Relaxed point defects in Bi4GeSe7 (P-3m1)

Each is one defect in a periodic cell, named by the atoms that it adds and removes. Nearby atoms may have rearranged, and its site needn't be the most stable one. Unless it was free, the lattice is the bulk crystal's, which may come from another functional.

One interstitial As atom (AsBi28Ge7Se49, charge -3), relaxed in r2SCAN+rVV10:
85
Lattice="8.2271 7.1249 0 10.2839 -3.5624 0 2.0568 3.5624 -22.8264" pbc="T T T"
Ge 12.347 6.965 -22.804
Se 4.476 4.751 -21.74
Se 9.819 1.274 -21.589
Se 8.226 4.797 -21.489
Se 16.485 4.82 -21.488
Se 12.398 4.71 -21.412
Se 10.287 8.272 -21.405
Se 14.289 8.294 -21.448
As 12.371 1.35 -19.921
Bi 8.109 2.457 -19.482
Bi 10.354 5.955 -19.387
Bi 14.385 5.98 -19.434
Bi 6.216 6.076 -19.385
Bi 18.767 6.326 -19.36
Bi 3.842 2.79 -19.293
Se 8.259 7.101 -17.919
Se 16.474 7.26 -17.903
Se 6.045 3.701 -17.838
Se 12.385 6.979 -17.835
Se 9.931 3.68 -17.726
Se 14.711 3.769 -17.695
Bi 12.313 2.116 -17.381
Se 2.025 2.771 -17.148
Se 6.145 1.154 -14.857
Se 10.249 1.127 -14.77
Se 4.108 4.689 -14.776
Se 8.2 4.728 -14.827
Se 12.318 4.685 -14.813
Se 16.488 4.727 -14.837
Se 10.268 8.117 -14.705
Bi 8.18 2.329 -13.262
Bi 6.175 5.89 -13.253
Bi 14.403 5.878 -13.287
Bi 4.106 2.266 -13.217
Bi 12.329 2.309 -13.198
Bi 10.262 5.804 -13.175
Bi 18.494 5.841 -13.196
Se 8.209 -0.063 -11.331
Se 12.343 -0.072 -11.3
Se 10.257 3.418 -11.256
Se 6.154 3.507 -11.328
Se 14.383 3.521 -11.326
Se 8.207 7.049 -11.292
Se 12.349 7.042 -11.313
Bi 6.162 1.123 -9.368
Bi 14.387 1.129 -9.376
Bi 12.334 4.67 -9.367
Bi 16.444 4.688 -9.356
Bi 2.053 1.11 -9.349
Bi 10.276 1.106 -9.349
Bi 8.218 4.668 -9.349
Se 10.281 -1.296 -7.783
Se 4.111 2.307 -7.802
Se 8.209 2.286 -7.782
Se 12.336 2.285 -7.795
Se 10.276 5.845 -7.797
Se 6.156 5.869 -7.8
Se 14.378 5.87 -7.803
Se 4.108 -0.001 -5.252
Se 8.228 -0.003 -5.277
Se 8.279 7.113 -5.253
Se 12.361 0.033 -5.215
Se 6.164 3.626 -5.231
Se 10.308 3.565 -5.221
Se 14.386 3.597 -5.241
Bi 2.068 1.199 -3.656
Bi 6.219 1.199 -3.673
Bi 12.371 4.75 -3.688
Bi 10.302 1.212 -3.627
Bi 14.436 1.225 -3.616
Bi 8.219 4.785 -3.584
Bi 16.505 4.777 -3.64
Se 6.294 -1.181 -1.871
Se 4.155 2.412 -1.806
Se 8.189 2.38 -1.777
Se 12.229 2.357 -1.812
Se 16.502 2.392 -1.752
Se 10.294 -1.224 -1.736
Se 10.256 5.987 -1.744
Ge 0.325 0.09 -0.211
Ge 4.245 0.139 -0.237
Ge 8.156 -0.018 -0.103
Ge 12.48 0.094 -0.1
Ge 6.248 3.714 -0.099
Ge 14.222 3.686 -0.091

One interstitial As atom (AsBi28Ge7Se49, charge -1), loosely relaxed in r2SCAN+rVV10:
85
Lattice="8.2271 7.1249 0 10.2839 -3.5624 0 2.0568 3.5624 -22.8264" pbc="T T T"
Se 10.329 1.117 -21.396
Se 16.512 4.644 -21.406
Se 4.196 4.68 -21.402
Se 8.275 4.671 -21.38
Se 12.352 4.653 -21.429
Se 10.36 8.231 -21.428
Se 14.49 8.224 -21.413
Bi 4.201 2.272 -19.457
Bi 12.417 2.297 -19.45
Bi 14.435 5.809 -19.488
Bi 18.581 5.801 -19.511
Bi 8.287 2.284 -19.434
Bi 6.235 5.844 -19.382
Bi 10.369 5.857 -19.424
Se 16.486 6.929 -17.987
Se 12.437 -0.14 -17.943
Se 10.384 3.489 -17.89
Se 12.424 7.029 -17.861
Se 6.232 3.448 -17.838
Se 14.446 3.463 -17.844
Se 8.303 7.037 -17.849
Se 9.011 1.551 -15.486
As 11.204 0.807 -15.158
Se 12.333 4.802 -14.786
Se 16.445 4.872 -14.798
Se 5.959 1.32 -14.66
Se 14.52 1.275 -14.701
Se 8.153 4.935 -14.707
Se 10.368 8.254 -14.737
Bi 12.384 2.419 -13.263
Bi 18.622 5.999 -13.315
Bi 8.061 2.512 -13.172
Bi 14.395 6.001 -13.174
Bi 4.042 2.454 -13.072
Bi 10.302 5.941 -13.143
Bi 6.195 6.115 -13.138
Se 8.245 0.067 -11.294
Se 12.284 0.064 -11.168
Se 10.278 3.568 -11.223
Se 6.086 3.67 -11.196
Se 14.434 3.686 -11.171
Se 8.293 7.145 -11.178
Se 12.345 7.159 -11.233
Bi 2.049 1.242 -9.294
Bi 6.201 1.231 -9.332
Bi 10.277 1.22 -9.298
Bi 14.389 1.239 -9.289
Bi 8.239 4.803 -9.321
Bi 12.325 4.775 -9.316
Bi 16.451 4.797 -9.345
Se 16.456 2.421 -7.751
Se 14.404 5.967 -7.764
Se 10.312 -1.168 -7.726
Se 4.15 2.412 -7.746
Se 8.212 2.382 -7.737
Se 12.317 2.403 -7.721
Se 10.283 5.946 -7.733
Se 4.158 -0.018 -5.171
Se 8.265 -0.021 -5.169
Se 12.389 -0.012 -5.168
Se 10.318 3.545 -5.164
Se 14.439 3.547 -5.169
Se 6.21 3.552 -5.164
Se 8.266 7.108 -5.166
Bi 2.089 1.148 -3.611
Bi 6.206 1.147 -3.612
Bi 10.319 1.152 -3.606
Bi 14.432 1.151 -3.601
Bi 8.26 4.71 -3.594
Bi 12.375 4.705 -3.6
Bi 16.487 4.71 -3.6
Se 6.215 -1.24 -1.657
Se 8.285 2.333 -1.651
Se 12.388 2.332 -1.655
Se 10.341 -1.234 -1.649
Se 4.165 2.33 -1.646
Se 16.521 2.331 -1.646
Se 10.334 5.899 -1.648
Ge 4.159 -0.061 -0.105
Ge 8.26 -0.074 -0.1
Ge 12.382 -0.101 -0.13
Ge 6.211 3.491 -0.119
Ge 10.32 3.493 -0.142
Ge 14.43 3.508 -0.118
Ge 8.273 7.053 -0.12

One interstitial As atom (AsBi28Ge7Se49, charge +1), loosely relaxed in r2SCAN+rVV10:
85
Lattice="8.2271 7.1249 0 10.2839 -3.5624 0 2.0568 3.5624 -22.8264" pbc="T T T"
Se 10.387 8.26 -21.37
Se 14.448 8.28 -21.356
Se 10.342 1.184 -21.336
Se 4.153 4.747 -21.323
Se 8.298 4.746 -21.323
Se 12.394 4.734 -21.336
Se 16.501 4.725 -21.321
Bi 4.176 2.356 -19.536
Bi 8.364 2.3 -19.418
Bi 10.277 5.868 -19.379
Bi 14.518 5.877 -19.411
Bi 18.623 5.881 -19.438
Bi 6.227 5.973 -19.387
Bi 12.416 2.369 -19.34
Se 6.271 3.54 -17.879
Se 16.611 7.031 -17.885
Se 12.407 7.057 -17.866
Se 12.416 -0.043 -17.845
Se 10.321 3.51 -17.778
Se 14.47 3.535 -17.768
Se 8.284 7.102 -17.79
Bi 4.618 2.108 -15.786
Se 6.879 0.791 -15.124
Se 8.128 4.854 -14.763
Se 10.269 1.331 -14.668
Se 16.43 4.748 -14.674
Se 12.247 4.85 -14.733
Se 14.213 1.189 -14.557
Se 10.229 8.579 -14.553
Bi 8.134 2.481 -13.217
Bi 14.325 5.962 -13.173
As 3.859 2.576 -13.143
Bi 6.15 5.974 -13.092
Bi 10.233 6.036 -13.118
Bi 10.109 -1.032 -13.02
Bi 12.18 2.515 -13.03
Se 10.131 3.683 -11.266
Se 12.246 7.244 -11.315
Se 8.102 0.114 -11.227
Se 6.02 3.593 -11.238
Se 14.348 3.671 -11.207
Se 8.124 7.203 -11.232
Se 12.126 0.163 -11.128
Bi 1.985 1.263 -9.309
Bi 6.066 1.303 -9.299
Bi 10.22 1.257 -9.254
Bi 14.296 1.263 -9.313
Bi 8.068 4.801 -9.282
Bi 16.355 4.841 -9.277
Bi 12.247 4.877 -9.325
Se 10.178 5.996 -7.754
Se 10.228 -1.13 -7.72
Se 4.008 2.439 -7.727
Se 16.344 2.45 -7.729
Se 8.058 2.456 -7.707
Se 12.263 2.481 -7.743
Se 14.289 6.001 -7.739
Se 4.125 0.034 -5.13
Se 8.248 0.039 -5.132
Se 12.362 0.057 -5.131
Se 6.187 3.61 -5.123
Se 10.298 3.601 -5.135
Se 14.417 3.61 -5.125
Se 8.245 7.166 -5.127
Bi 2.077 1.208 -3.571
Bi 6.188 1.205 -3.572
Bi 10.31 1.205 -3.58
Bi 14.423 1.207 -3.553
Bi 8.243 4.762 -3.573
Bi 12.361 4.766 -3.573
Bi 16.475 4.767 -3.569
Se 6.201 -1.177 -1.592
Se 10.329 -1.173 -1.593
Se 4.164 2.389 -1.598
Se 8.245 2.39 -1.602
Se 12.397 2.376 -1.599
Se 16.497 2.396 -1.6
Se 10.331 5.981 -1.596
Ge 4.144 -0.042 -0.1
Ge 8.274 -0.008 -0.058
Ge 12.349 0.008 -0.099
Ge 6.236 3.5 -0.118
Ge 14.464 3.554 -0.1
Ge 8.301 7.114 -0.099
Ge 10.342 3.519 -0.042

One interstitial As atom (AsBi28Ge7Se49, charge +3), relaxed in r2SCAN+rVV10:
85
Lattice="8.2271 7.1249 0 10.2839 -3.5624 0 2.0568 3.5624 -22.8264" pbc="T T T"
Se 4.08 4.689 -21.369
Se 8.289 4.722 -21.381
Se 16.459 4.79 -21.36
Se 12.311 4.737 -21.283
Se 10.322 8.324 -21.286
Se 14.408 8.289 -21.3
Se 10.293 1.185 -21.212
Bi 6.19 5.925 -19.754
Bi 4.028 2.343 -19.353
Bi 12.34 2.28 -19.381
Bi 8.323 2.388 -19.37
Bi 10.384 5.84 -19.386
Bi 14.452 6.025 -19.377
Bi 18.459 5.975 -19.374
Se 12.308 -0.056 -17.753
Se 10.342 3.512 -17.758
Se 14.544 3.483 -17.839
Se 6.174 3.69 -17.799
Se 8.113 7.003 -17.834
Se 12.355 7.084 -17.77
Se 16.46 7.151 -17.755
As 6.183 5.923 -16.385
Se 6.166 1.165 -14.878
Se 10.275 1.208 -14.859
Se 12.291 4.778 -14.875
Se 10.301 8.351 -14.885
Se 14.454 1.267 -14.776
Se 16.451 4.666 -14.803
Se 8.123 4.798 -14.779
Bi 4.136 2.342 -13.28
Bi 8.192 2.289 -13.251
Bi 14.322 5.928 -13.279
Bi 10.294 6.002 -13.272
Bi 18.571 5.958 -13.274
Bi 12.26 2.431 -13.246
Bi 6.15 5.945 -12.96
Se 8.205 -0.005 -11.355
Se 12.327 -0.019 -11.361
Se 10.281 3.574 -11.358
Se 12.328 7.119 -11.403
Se 6.162 3.512 -11.291
Se 14.342 3.579 -11.278
Se 8.253 7.156 -11.283
Bi 10.276 1.181 -9.431
Bi 14.378 1.171 -9.356
Bi 8.225 4.746 -9.358
Bi 16.44 4.742 -9.352
Bi 2.055 1.2 -9.338
Bi 6.178 1.16 -9.334
Bi 12.311 4.742 -9.342
Se 10.281 -1.187 -7.817
Se 8.229 2.342 -7.82
Se 4.122 2.358 -7.784
Se 12.311 2.354 -7.818
Se 6.157 5.905 -7.809
Se 10.259 5.929 -7.785
Se 14.382 5.901 -7.785
Se 4.117 0.025 -5.151
Se 8.226 0.027 -5.152
Se 14.404 3.592 -5.152
Se 8.224 7.157 -5.155
Se 12.344 0.027 -5.149
Se 6.179 3.581 -5.15
Se 10.29 3.584 -5.149
Bi 2.049 1.202 -3.607
Bi 6.172 1.196 -3.601
Bi 10.278 1.193 -3.603
Bi 14.405 1.2 -3.59
Bi 8.225 4.763 -3.605
Bi 12.351 4.76 -3.61
Bi 16.455 4.76 -3.587
Se 6.175 -1.182 -1.6
Se 10.307 -1.173 -1.603
Se 4.12 2.406 -1.587
Se 8.237 2.381 -1.594
Se 12.359 2.382 -1.594
Se 16.463 2.382 -1.611
Se 10.283 5.941 -1.582
Ge 4.124 -0.023 -0.115
Ge 8.291 0.038 -0.112
Ge 12.356 -0.012 -0.138
Ge 6.196 3.568 -0.126
Ge 14.318 3.586 -0.144
Ge 8.272 7.043 -0.123
Ge 10.285 3.575 -0.028

One interstitial As atom (AsBi28Ge7Se49, charge -2, atomic moments summing to 0.6 μB), loosely relaxed in r2SCAN+rVV10:
85
Lattice="8.2271 7.1249 0 10.2839 -3.5624 0 2.0568 3.5624 -22.8264" pbc="T T T"
Ge 12.333 6.957 -22.82
Se 4.478 4.821 -21.66
Se 9.842 1.286 -21.486
Se 12.381 4.702 -21.392
Se 8.246 4.778 -21.443
Se 16.504 4.834 -21.442
Se 10.294 8.23 -21.39
Se 14.295 8.319 -21.436
As 12.508 1.276 -20.132
Bi 8.091 2.429 -19.45
Bi 10.375 5.924 -19.405
Bi 6.215 6.036 -19.426
Bi 14.396 5.981 -19.428
Bi 18.684 6.116 -19.378
Bi 3.866 2.665 -19.288
Se 8.265 7.135 -17.93
Se 16.486 7.192 -17.894
Se 6.022 3.695 -17.823
Se 12.385 6.99 -17.827
Se 9.949 3.659 -17.749
Se 14.74 3.779 -17.734
Bi 12.367 2.139 -17.56
Se 1.987 2.833 -17.229
Se 6.143 1.157 -14.895
Se 8.187 4.733 -14.857
Se 12.316 4.682 -14.858
Se 16.486 4.733 -14.859
Se 10.256 1.138 -14.824
Se 14.372 1.14 -14.822
Se 10.266 8.127 -14.736
Bi 4.103 2.275 -13.256
Bi 8.179 2.325 -13.299
Bi 6.159 5.894 -13.281
Bi 14.392 5.882 -13.319
Bi 12.32 2.313 -13.24
Bi 10.257 5.807 -13.216
Bi 18.493 5.855 -13.232
Se 8.204 -0.057 -11.355
Se 6.151 3.51 -11.351
Se 12.341 -0.064 -11.321
Se 10.247 3.435 -11.282
Se 14.377 3.529 -11.342
Se 8.202 7.055 -11.323
Se 12.339 7.052 -11.341
Bi 2.045 1.118 -9.375
Bi 6.155 1.127 -9.392
Bi 10.269 1.111 -9.378
Bi 14.382 1.132 -9.394
Bi 8.209 4.672 -9.371
Bi 12.325 4.676 -9.393
Bi 16.437 4.694 -9.378
Se 10.278 -1.283 -7.804
Se 4.104 2.308 -7.822
Se 8.204 2.289 -7.804
Se 12.33 2.293 -7.819
Se 6.15 5.878 -7.817
Se 10.265 5.853 -7.819
Se 14.371 5.874 -7.824
Se 4.103 0.02 -5.202
Se 8.236 0.008 -5.221
Se 12.384 0.057 -5.157
Se 6.171 3.642 -5.188
Se 10.308 3.573 -5.185
Se 14.394 3.618 -5.19
Se 8.265 7.155 -5.19
Bi 2.078 1.206 -3.592
Bi 6.21 1.21 -3.644
Bi 10.307 1.231 -3.585
Bi 14.427 1.228 -3.593
Bi 8.237 4.79 -3.567
Bi 12.364 4.757 -3.643
Bi 16.496 4.797 -3.604
Se 6.246 -1.145 -1.785
Se 12.251 2.381 -1.765
Se 10.297 -1.214 -1.663
Se 4.165 2.422 -1.746
Se 8.199 2.39 -1.731
Se 16.568 2.426 -1.66
Se 10.259 6.003 -1.678
Ge 0.187 0.022 -0.227
Ge 4.263 0.093 -0.177
Ge 12.465 0.073 -0.09
Ge 6.245 3.678 -0.101
Ge 8.199 -0.012 -0.049
Ge 14.248 3.695 -0.038

One interstitial As atom (AsBi28Ge7Se49, atomic moments summing to 0.7 μB), loosely relaxed in r2SCAN+rVV10:
85
Lattice="8.2271 7.1249 0 10.2839 -3.5624 0 2.0568 3.5624 -22.8264" pbc="T T T"
Se 10.332 1.112 -21.395
Se 16.512 4.646 -21.397
Se 4.184 4.679 -21.394
Se 8.27 4.67 -21.376
Se 12.363 4.661 -21.421
Se 10.354 8.239 -21.421
Se 14.489 8.22 -21.408
Bi 4.213 2.27 -19.461
Bi 12.427 2.287 -19.467
Bi 14.432 5.807 -19.462
Bi 18.575 5.806 -19.494
Bi 8.286 2.285 -19.448
Bi 6.237 5.844 -19.382
Bi 10.36 5.877 -19.441
Se 12.442 -0.137 -17.95
Se 16.486 6.941 -17.957
Se 10.381 3.511 -17.914
Se 12.414 7.029 -17.859
Se 6.239 3.446 -17.839
Se 14.443 3.457 -17.839
Se 8.3 7.035 -17.845
Se 9.143 1.72 -15.54
As 11.188 0.748 -15.166
Se 12.33 4.777 -14.796
Se 16.455 4.865 -14.779
Se 6.028 1.298 -14.7
Se 14.492 1.267 -14.719
Se 8.145 4.926 -14.721
Se 10.327 8.283 -14.735
Bi 12.38 2.393 -13.225
Bi 10.31 5.939 -13.174
Bi 14.374 5.989 -13.195
Bi 18.567 5.959 -13.205
Bi 4.055 2.431 -13.114
Bi 8.058 2.537 -13.138
Bi 6.167 6.091 -13.137
Se 8.238 0.06 -11.306
Se 12.311 0.06 -11.208
Se 10.272 3.578 -11.24
Se 6.101 3.657 -11.219
Se 14.411 3.671 -11.191
Se 8.273 7.162 -11.223
Se 12.338 7.162 -11.248
Bi 2.053 1.242 -9.292
Bi 6.184 1.229 -9.325
Bi 10.279 1.224 -9.319
Bi 14.389 1.248 -9.275
Bi 8.239 4.798 -9.317
Bi 12.325 4.787 -9.315
Bi 16.442 4.807 -9.337
Se 16.461 2.42 -7.751
Se 14.396 5.969 -7.757
Se 10.3 -1.159 -7.738
Se 4.145 2.403 -7.744
Se 8.22 2.391 -7.747
Se 12.316 2.403 -7.731
Se 10.273 5.961 -7.737
Se 4.156 -0.018 -5.16
Se 8.265 -0.02 -5.16
Se 12.388 -0.015 -5.16
Se 6.213 3.548 -5.158
Se 10.32 3.547 -5.156
Se 14.44 3.545 -5.159
Se 8.264 7.11 -5.156
Bi 2.091 1.147 -3.599
Bi 6.207 1.145 -3.603
Bi 14.435 1.146 -3.594
Bi 10.321 1.15 -3.597
Bi 8.263 4.708 -3.586
Bi 12.378 4.705 -3.591
Bi 16.49 4.707 -3.592
Se 12.389 2.33 -1.652
Se 6.212 -1.237 -1.646
Se 10.338 -1.231 -1.644
Se 4.165 2.328 -1.641
Se 8.287 2.332 -1.648
Se 16.517 2.327 -1.644
Se 10.335 5.896 -1.647
Ge 4.173 -0.075 -0.108
Ge 8.271 -0.077 -0.099
Ge 12.386 -0.096 -0.125
Ge 6.205 3.489 -0.116
Ge 10.324 3.487 -0.142
Ge 14.437 3.496 -0.111
Ge 8.275 7.052 -0.117

One interstitial As atom (AsBi28Ge7Se49, charge +2, atomic moments summing to 0.6 μB), loosely relaxed in r2SCAN+rVV10:
85
Lattice="8.2271 7.1249 0 10.2839 -3.5624 0 2.0568 3.5624 -22.8264" pbc="T T T"
Se 4.113 4.721 -21.341
Se 8.305 4.705 -21.349
Se 12.421 4.711 -21.338
Se 16.489 4.759 -21.341
Se 10.383 8.349 -21.287
Se 14.436 8.27 -21.27
Se 10.344 1.233 -21.237
Bi 6.268 5.932 -19.735
Bi 12.356 2.306 -19.372
Bi 4.07 2.364 -19.353
Bi 8.369 2.39 -19.353
Bi 10.397 5.922 -19.363
Bi 18.548 5.933 -19.364
Bi 14.506 6.021 -19.365
Se 8.279 7.053 -17.911
Se 12.346 -0.034 -17.759
Se 14.547 3.47 -17.821
Se 10.354 3.55 -17.761
Se 6.201 3.657 -17.778
Se 12.398 7.099 -17.775
Se 16.525 7.122 -17.76
As 6.062 5.844 -16.435
Se 6.11 1.205 -14.888
Se 10.229 1.212 -14.869
Se 12.277 4.758 -14.883
Se 10.25 8.33 -14.886
Se 16.404 4.684 -14.834
Se 8.118 4.787 -14.801
Se 14.33 1.236 -14.74
Bi 8.145 2.33 -13.287
Bi 4.05 2.353 -13.278
Bi 14.305 5.945 -13.322
Bi 10.262 5.97 -13.301
Bi 18.498 5.951 -13.304
Bi 12.214 2.393 -13.25
Bi 6.107 5.947 -13
Se 8.179 -0.002 -11.375
Se 12.274 -0.025 -11.359
Se 12.289 7.097 -11.383
Se 6.116 3.536 -11.324
Se 10.201 3.585 -11.324
Se 14.327 3.586 -11.319
Se 8.204 7.139 -11.325
Bi 2.03 1.2 -9.375
Bi 6.142 1.161 -9.377
Bi 10.237 1.187 -9.442
Bi 14.347 1.188 -9.38
Bi 8.199 4.742 -9.382
Bi 12.272 4.752 -9.377
Bi 16.413 4.755 -9.384
Se 10.257 -1.199 -7.838
Se 8.181 2.339 -7.834
Se 4.09 2.361 -7.823
Se 12.281 2.36 -7.836
Se 16.393 2.362 -7.829
Se 10.235 5.924 -7.807
Se 14.354 5.911 -7.817
Se 4.129 0.027 -5.134
Se 8.26 0.009 -5.134
Se 12.363 0.023 -5.128
Se 6.193 3.579 -5.128
Se 10.298 3.583 -5.137
Se 14.42 3.58 -5.13
Se 8.246 7.154 -5.126
Bi 2.07 1.198 -3.584
Bi 6.182 1.198 -3.562
Bi 10.285 1.185 -3.585
Bi 14.42 1.191 -3.565
Bi 8.245 4.749 -3.564
Bi 12.356 4.758 -3.583
Bi 16.469 4.753 -3.568
Se 6.187 -1.191 -1.571
Se 10.313 -1.174 -1.588
Se 4.199 2.37 -1.574
Se 8.267 2.383 -1.583
Se 12.399 2.402 -1.573
Se 16.476 2.368 -1.578
Se 10.31 5.946 -1.564
Ge 4.176 -0.013 -0.114
Ge 8.352 0.007 -0.069
Ge 6.193 3.539 -0.144
Ge 14.332 3.572 -0.13
Ge 8.288 7.071 -0.073
Ge 12.295 0.021 -0.047
Ge 10.33 3.579 -0.016
